Relaxed surfaces of Ba2AuO3 (Immm)

Miller indices refer to the conventional cell with roughly a = 3.7 Å, b = 4.3 Å, c = 13.6 Å. A slab's termination, or an adsorbate's site, needn't be the most stable one. Unless it was free, the lattice is the bulk crystal's, which may come from another functional.

A (110) slab (5 Au, 10 Ba and 15 O atoms), relaxed in r2SCAN+rVV10 with the first 12 atoms held:
30
Lattice="5.7813 0 0 -2.8907 6.6076 0 0 0 28.6192" pbc="T T F"
O 5.072 0 12.173
Au 0.981 0 13.597
Ba 3.872 1.929 13.597
O 0.981 2.073 13.597
O -1.909 4.534 13.597
Ba 0.981 4.679 13.597
O 2.672 0 15.022
Au 4.363 0 16.446
Ba 1.472 1.929 16.446
O 4.363 2.073 16.446
O 1.472 4.534 16.446
Ba -1.419 4.679 16.446
Au 5.626 0 7.92
O -0.095 2.048 8.006
Ba 3.015 2.006 8.019
Ba 0.125 4.602 8.019
O 2.796 4.559 8.006
O 1.916 0 9.28
Au 3.481 0 10.726
O 3.455 2.122 10.703
O 0.565 4.485 10.703
Ba 0.57 1.886 10.776
Ba 3.461 4.722 10.776
O 0.308 0 17.974
O 1.951 2.037 19.095
O -0.94 4.57 19.095
Au 1.98 0 19.174
Ba 4.758 1.97 19.321
Ba 1.867 4.638 19.321
O 3.622 0 20.292

A (121) slab (6 Au, 12 Ba and 18 O atoms), relaxed in r2SCAN+rVV10 with the first 14 atoms held:
36
Lattice="7.2122 0 0 3.279 8.0185 0 0 0 26.541" pbc="T T F"
Ba 6.21 4.382 11.114
Ba 2.532 2.937 11.663
O 4.919 1.96 12.034
Au 6.819 1.184 12.33
O 8.458 5.193 12.33
O 1.506 0.407 12.625
Ba 7.172 7.449 12.996
Ba 3.494 6.004 13.545
O 5.881 5.028 13.916
O 6.141 0.242 14.211
Au 7.781 4.251 14.211
O 2.468 3.474 14.507
Ba 4.855 2.498 14.878
Ba 1.177 1.053 15.427
Ba 3.743 4.641 8.095
Au 8.03 3.165 8.527
O 6.057 3.689 8.471
O 9.983 7.089 8.734
O 2.738 2.442 8.905
Ba 5.222 1.193 9.188
Ba 4.899 7.956 9.804
O 7.271 7.032 10.363
Au 9.152 6.184 10.468
O 7.427 2.016 10.599
O 3.803 5.287 10.718
O 3.584 0.148 15.823
O 7.173 3.419 15.942
Au 8.727 7.269 16.073
O 3.396 6.421 16.178
Ba 5.768 5.497 16.737
Ba 2.165 4.242 17.353
O 4.65 2.993 17.636
O 7.895 6.364 17.807
Au 6.569 2.27 18.014
O 1.331 1.746 18.07
Ba 3.644 0.794 18.446
